Relaxed structures: Fm-3m CaF2(110) on R3c BiAlO3(11-20)

2 cells of CaF2(110) on 1 of BiAlO3(11-20), with [001] along [1-10-1]; the film is strained by −0.4% and −1.4% in the plane and +0.9% along its normal. The learned potential PET-MAD placed the film on the substrate, for up to three pairs of terminations. DFT then relaxed up to 6 Å on each side of the interface, with the rest of the substrate held and the rest of the film rigid, and the same atoms of each slab alone.

The interface (14 Al, 14 Bi, 20 Ca, 40 F and 42 O atoms), relaxed in r2SCAN+rVV10:
130
Lattice="5.3878 0 0 0.0728 7.5934 0 0 0 51.2" pbc="T T F"
O 4.176 2.322 6.512
O 4.414 5.783 6.675
Bi 5.238 3.905 7.409
Bi 5.234 0.099 7.586
O 3.051 0.223 7.575
Al 3.12 2.039 7.974
Al 3.126 5.962 8.014
O 3.176 4.07 8.119
O 1.669 6.189 9.032
O 4.565 1.868 9.053
O 1.837 2.037 9.229
O 4.433 6.305 9.239
O 0.485 4.061 10.24
Al 0.309 2.127 10.449
Bi 2.72 0.138 10.543
Bi 2.724 3.9 10.539
Al 0.368 5.93 10.454
O 0.496 0.266 10.787
O 1.932 5.84 11.661
O 4.388 2.368 11.773
O 1.702 2.361 11.859
O 4.619 5.865 11.969
O 3.153 0.262 12.943
Bi 0.063 0.044 13.157
Al 3.023 2.116 13.157
Bi 0.099 3.841 13.157
Al 3.06 5.913 13.157
O 3.189 4.058 13.371
O 4.582 2.068 14.346
O 1.712 6.168 14.43
O 1.888 2.068 14.644
O 4.406 6.168 14.56
O 0.495 4.058 15.619
Bi 2.757 0.044 15.833
Al 0.329 2.116 15.833
Bi 2.793 3.841 15.833
Al 0.366 5.913 15.833
O 0.459 0.262 16.047
O 1.925 5.865 17.021
O 4.37 2.372 17.106
O 1.676 2.372 17.235
O 4.619 5.865 17.32
O 3.153 0.262 18.294
Bi 0.063 0.044 18.508
Al 3.023 2.116 18.508
Bi 0.099 3.841 18.508
Al 3.06 5.913 18.508
O 3.189 4.058 18.722
O 4.573 2.081 19.719
O 1.738 6.156 19.788
O 4.418 6.149 19.906
O 1.881 2.05 19.972
O 0.554 4.059 20.904
Bi 2.659 0.13 21.104
Bi 2.741 3.928 21.108
Al 0.328 2.11 21.229
Al 0.349 5.942 21.224
O 0.452 0.254 21.343
O 1.906 5.865 22.378
O 4.481 2.471 22.54
O 1.695 2.315 22.56
O 4.665 5.622 22.667
O 3.192 0.232 23.613
Al 3.078 2.137 23.629
Al 3.163 5.899 23.626
O 3.06 4.046 24.006
Bi 5.228 3.97 24.073
Bi 5.122 0.191 24.725
O 4.108 2.029 25.15
O 4.12 6.024 25.194
F 5.001 0.229 27.031
F 2.31 0.231 27.281
F 2.226 4.022 27.267
F 4.905 4.006 27.282
Ca 3.539 2.184 27.37
Ca 3.565 5.848 27.382
Ca 0.898 0.225 29.148
Ca 0.875 4.019 29.138
F 2.205 2.131 29.238
F 4.904 2.066 29.182
F 2.236 5.899 29.245
F 4.942 5.982 29.178
F 2.212 0.227 31.117
F 4.926 0.218 31.124
Ca 3.576 2.119 31.137
F 2.24 4.022 31.131
F 4.946 4.015 31.091
Ca 3.613 5.92 31.138
F 2.24 2.115 33.05
F 4.916 2.125 33.05
F 2.276 5.912 33.05
F 4.952 5.922 33.05
Ca 0.866 0.222 33.05
Ca 0.903 4.019 33.05
F 2.204 0.227 34.986
F 4.916 0.216 34.985
Ca 3.578 2.121 34.986
F 2.24 4.023 34.986
F 4.952 4.013 34.985
Ca 3.615 5.917 34.986
Ca 0.866 0.222 36.921
F 2.24 2.115 36.921
F 4.916 2.125 36.921
Ca 0.903 4.019 36.921
F 2.276 5.912 36.921
F 4.952 5.922 36.921
F 2.204 0.227 38.857
F 4.916 0.216 38.856
Ca 3.578 2.121 38.857
F 2.24 4.023 38.857
F 4.952 4.013 38.856
Ca 3.615 5.917 38.857
Ca 0.867 0.222 40.771
F 2.244 2.113 40.803
F 4.916 2.124 40.803
Ca 0.903 4.018 40.771
F 2.28 5.91 40.803
F 4.952 5.921 40.803
F 2.21 0.223 42.705
F 4.907 0.215 42.706
F 2.246 4.019 42.705
F 4.943 4.012 42.706
Ca 3.578 2.118 42.806
Ca 3.614 5.914 42.806
Ca 0.866 0.218 44.498
Ca 0.902 4.015 44.498
F 2.174 2.109 44.681
F 4.983 2.124 44.685
F 2.211 5.906 44.681
F 5.019 5.921 44.685

The strained slab of Fm-3m CaF2(110) alone (20 Ca and 40 F atoms), relaxed in r2SCAN+rVV10:
60
Lattice="5.3878 0 0 0.0728 7.5934 0 0 0 30.72" pbc="T T F"
F 2.261 0.224 6.652
F 4.848 0.209 6.652
F 2.297 4.02 6.652
F 4.885 4.006 6.652
Ca 3.573 2.115 6.818
Ca 3.609 5.911 6.818
Ca 0.861 0.217 8.52
Ca 0.897 4.013 8.52
F 2.227 2.112 8.617
F 4.918 2.119 8.617
F 2.264 5.908 8.617
F 4.955 5.915 8.617
F 2.198 0.222 10.518
F 4.91 0.213 10.518
Ca 3.573 2.116 10.55
F 2.235 4.018 10.518
F 4.947 4.01 10.518
Ca 3.609 5.912 10.55
Ca 0.86 0.219 12.457
F 2.234 2.111 12.456
F 4.91 2.121 12.456
Ca 0.897 4.015 12.457
F 2.27 5.908 12.456
F 4.946 5.918 12.456
F 2.198 0.223 14.392
F 4.91 0.213 14.392
Ca 3.572 2.117 14.392
F 2.234 4.02 14.392
F 4.946 4.01 14.392
Ca 3.609 5.914 14.392
Ca 0.86 0.219 16.328
F 2.234 2.111 16.327
F 4.91 2.121 16.327
Ca 0.897 4.015 16.328
F 2.27 5.908 16.327
F 4.946 5.918 16.327
F 2.198 0.223 18.263
F 4.91 0.213 18.263
Ca 3.572 2.117 18.263
F 2.234 4.02 18.263
F 4.946 4.01 18.263
Ca 3.609 5.914 18.263
Ca 0.861 0.218 20.177
F 2.238 2.11 20.21
F 4.91 2.12 20.21
Ca 0.897 4.015 20.177
F 2.274 5.906 20.21
F 4.946 5.917 20.21
F 2.204 0.219 22.111
F 4.901 0.212 22.112
F 2.24 4.016 22.111
F 4.937 4.008 22.112
Ca 3.572 2.114 22.212
Ca 3.608 5.911 22.212
Ca 0.86 0.214 23.905
Ca 0.896 4.011 23.905
F 2.168 2.105 24.087
F 4.977 2.12 24.091
F 2.205 5.902 24.087
F 5.013 5.917 24.091

The interface (14 Al, 14 Bi, 20 Ca, 40 F and 42 O atoms), relaxed in r2SCAN+rVV10:
130
Lattice="5.3878 0 0 0.0728 7.5934 0 0 0 51.84" pbc="T T F"
O 2.088 2.393 6.776
O 1.519 5.845 6.957
O 3.318 0.109 7.631
Bi 0.89 3.89 7.566
Bi 0.171 0.002 8.014
Al 3.016 1.836 8.162
Al 2.897 6.042 8.212
O 2.832 4.226 8.477
O 4.528 1.928 9.156
O 4.516 6.167 9.279
O 1.822 1.906 9.53
O 1.698 6.447 9.485
O 0.555 4.067 10.474
Al 0.255 2.152 10.646
Al 0.34 5.932 10.73
Bi 2.764 3.925 10.778
Bi 2.682 0.223 10.915
O 0.401 0.295 11.081
O 4.4 2.397 12.022
O 1.914 5.855 11.969
O 1.726 2.326 12.121
O 4.619 5.865 12.248
O 3.153 0.262 13.223
Bi 0.063 0.044 13.437
Al 3.023 2.116 13.437
Bi 0.099 3.841 13.437
Al 3.06 5.913 13.437
O 3.189 4.058 13.651
O 4.582 2.068 14.625
O 1.712 6.168 14.71
O 4.406 6.168 14.839
O 1.888 2.068 14.924
O 0.495 4.058 15.898
Bi 2.757 0.044 16.112
Al 0.329 2.116 16.112
Bi 2.793 3.841 16.112
Al 0.366 5.913 16.112
O 0.459 0.262 16.326
O 1.925 5.865 17.301
O 4.37 2.372 17.385
O 1.676 2.372 17.515
O 4.619 5.865 17.599
O 3.153 0.262 18.574
Bi 0.063 0.044 18.788
Al 3.023 2.116 18.788
Bi 0.099 3.841 18.788
Al 3.06 5.913 18.788
O 3.189 4.058 19.002
O 4.528 2.093 20.036
O 1.698 6.058 20.032
O 1.803 2.163 20.186
O 4.408 6.152 20.203
Bi 2.744 3.951 21.325
O 0.425 4.081 21.411
Bi 2.713 0.141 21.49
Al 0.334 2.079 21.496
Al 0.351 6.003 21.504
O 0.531 0.259 21.554
O 1.967 5.784 22.572
O 1.796 2.415 22.715
O 4.593 2.24 22.979
O 4.729 5.892 23.095
O 2.861 0.257 23.753
Bi 0.164 4.017 23.92
Al 3.047 2.18 23.962
Al 3.109 5.903 23.962
O 3.409 4.049 24.262
Bi 1.043 0.264 25.23
O 2.231 1.964 25.525
O 2.239 6.119 25.496
F 1.266 0.244 27.452
F 3.972 0.227 27.621
F 4.143 4.025 27.568
Ca 2.772 2.221 27.729
F 1.468 4.042 27.74
Ca 2.8 5.846 27.717
Ca 5.347 0.234 29.537
F 1.386 2.054 29.547
Ca 0.067 4.032 29.509
F 1.425 6.005 29.546
F 4.084 2.161 29.597
F 4.117 5.911 29.59
F 1.314 0.24 31.499
F 4.027 0.231 31.475
Ca 2.701 2.133 31.502
F 1.371 4.037 31.455
F 4.075 4.029 31.495
Ca 2.738 5.932 31.5
Ca 5.375 0.237 33.415
F 1.361 2.129 33.414
F 4.037 2.139 33.414
Ca 5.411 4.033 33.415
F 1.397 5.926 33.414
F 4.073 5.936 33.414
F 1.325 0.241 35.35
F 4.036 0.231 35.349
F 1.361 4.038 35.35
F 4.073 4.027 35.349
Ca 2.699 2.135 35.35
Ca 2.736 5.932 35.35
Ca 5.375 0.237 37.286
F 1.361 2.129 37.285
F 4.037 2.139 37.285
Ca 5.411 4.033 37.286
F 1.397 5.926 37.285
F 4.073 5.936 37.285
F 1.325 0.241 39.221
F 4.036 0.231 39.221
Ca 2.699 2.135 39.221
F 1.361 4.038 39.221
F 4.073 4.027 39.221
Ca 2.736 5.932 39.221
Ca 5.375 0.236 41.135
Ca 5.412 4.033 41.135
F 1.365 2.127 41.167
F 4.036 2.138 41.168
F 1.401 5.924 41.167
F 4.073 5.935 41.168
F 1.33 0.237 43.069
F 4.027 0.23 43.07
F 1.367 4.034 43.069
F 4.064 4.026 43.07
Ca 2.698 2.132 43.17
Ca 2.735 5.928 43.17
Ca 5.374 0.232 44.862
Ca 5.411 4.029 44.862
F 1.295 2.123 45.045
F 4.104 2.138 45.049
F 1.331 5.92 45.045
F 4.14 5.935 45.049

The interface (14 Al, 14 Bi, 20 Ca, 40 F and 42 O atoms), relaxed in r2SCAN+rVV10:
130
Lattice="5.3878 0 0 0.0728 7.5934 0 0 0 51.2" pbc="T T F"
O 4.513 5.861 6.785
O 1.227 2.212 6.94
Bi 5.332 0.047 7.687
O 3.182 0.384 7.657
Bi 0.197 3.829 7.905
Al 2.711 2.104 7.979
O 3.005 3.985 8
Al 3.206 5.832 8.026
O 4.566 2.132 9.02
O 1.723 6.189 9.065
O 4.385 6.183 9.383
O 1.884 2.035 9.566
O 0.515 4.073 10.333
Bi 2.764 0.033 10.579
Al 0.294 2.102 10.57
Al 0.363 5.932 10.582
Bi 2.787 3.825 10.65
O 0.445 0.254 10.829
O 4.35 2.374 11.849
O 1.926 5.852 11.76
O 1.647 2.416 12.047
O 4.619 5.865 12.086
O 3.153 0.262 13.06
Bi 0.063 0.044 13.274
Al 3.023 2.116 13.274
Bi 0.099 3.841 13.274
Al 3.06 5.913 13.274
O 3.189 4.058 13.488
O 4.582 2.068 14.463
O 1.712 6.168 14.547
O 4.406 6.168 14.677
O 1.888 2.068 14.761
O 0.495 4.058 15.736
Bi 2.757 0.044 15.95
Al 0.329 2.116 15.95
Bi 2.793 3.841 15.95
Al 0.366 5.913 15.95
O 0.459 0.262 16.164
O 1.925 5.865 17.139
O 4.37 2.372 17.223
O 1.676 2.372 17.352
O 4.619 5.865 17.437
O 3.153 0.262 18.412
Bi 0.063 0.044 18.625
Al 3.023 2.116 18.625
Bi 0.099 3.841 18.625
Al 3.06 5.913 18.625
O 3.189 4.058 18.84
O 4.617 2.042 19.764
O 1.672 6.202 19.847
O 4.401 6.178 20.086
O 1.885 2.066 20.168
O 0.416 4.059 21.063
Bi 2.769 0.113 21.229
Bi 2.783 3.864 21.245
Al 0.265 2.155 21.379
Al 0.357 5.918 21.367
O 0.533 0.293 21.661
O 4.11 2.201 22.301
O 1.96 5.803 22.32
O 1.449 2.535 22.98
O 4.71 6.026 23.045
O 2.705 0.288 23.73
Al 3.101 2.126 23.728
Al 2.987 5.854 23.745
O 3.363 4.086 24.06
Bi 0.58 7.591 24.154
Bi 5.413 3.776 24.696
O 1.702 5.925 25.01
O 4.279 1.975 25.094
F 4.398 4.139 26.822
F 1.643 3.683 26.928
F 1.51 0.268 26.952
Ca 2.767 5.791 27.043
F 4.257 7.467 27
Ca 3.05 1.884 27.061
Ca 0.18 0.066 28.853
F 4.308 2.011 28.877
Ca 0.26 3.867 28.888
F 1.542 5.762 28.898
F 1.61 1.963 28.977
F 4.234 5.714 28.966
F 1.533 0.052 30.839
F 4.246 0.084 30.82
F 4.294 3.835 30.85
F 1.58 3.889 30.84
Ca 2.906 1.966 30.861
Ca 2.954 5.763 30.858
Ca 0.2 0.068 32.773
F 1.573 1.96 32.773
F 4.249 1.97 32.773
Ca 0.236 3.864 32.773
F 1.61 5.757 32.773
F 4.285 5.767 32.773
F 1.537 0.072 34.708
F 4.249 0.062 34.708
Ca 2.912 1.966 34.709
F 1.573 3.869 34.708
F 4.285 3.859 34.708
Ca 2.948 5.763 34.709
Ca 0.2 0.068 36.644
F 1.573 1.96 36.644
F 4.249 1.97 36.644
Ca 0.236 3.864 36.644
F 1.61 5.757 36.644
F 4.285 5.767 36.644
F 1.537 0.072 38.579
F 4.249 0.062 38.579
Ca 2.912 1.966 38.58
F 1.573 3.869 38.579
F 4.285 3.859 38.579
Ca 2.948 5.763 38.58
Ca 0.2 0.067 40.493
F 1.577 1.959 40.526
F 4.249 1.969 40.526
Ca 0.237 3.864 40.493
F 1.613 5.755 40.526
F 4.285 5.766 40.526
F 1.543 0.068 42.427
F 4.24 0.061 42.429
F 1.579 3.865 42.427
F 4.276 3.857 42.429
Ca 2.911 1.963 42.529
Ca 2.947 5.76 42.529
Ca 0.199 0.064 44.221
Ca 0.235 3.86 44.221
F 1.508 1.954 44.404
F 4.316 1.969 44.408
F 1.544 5.751 44.404
F 4.353 5.766 44.408
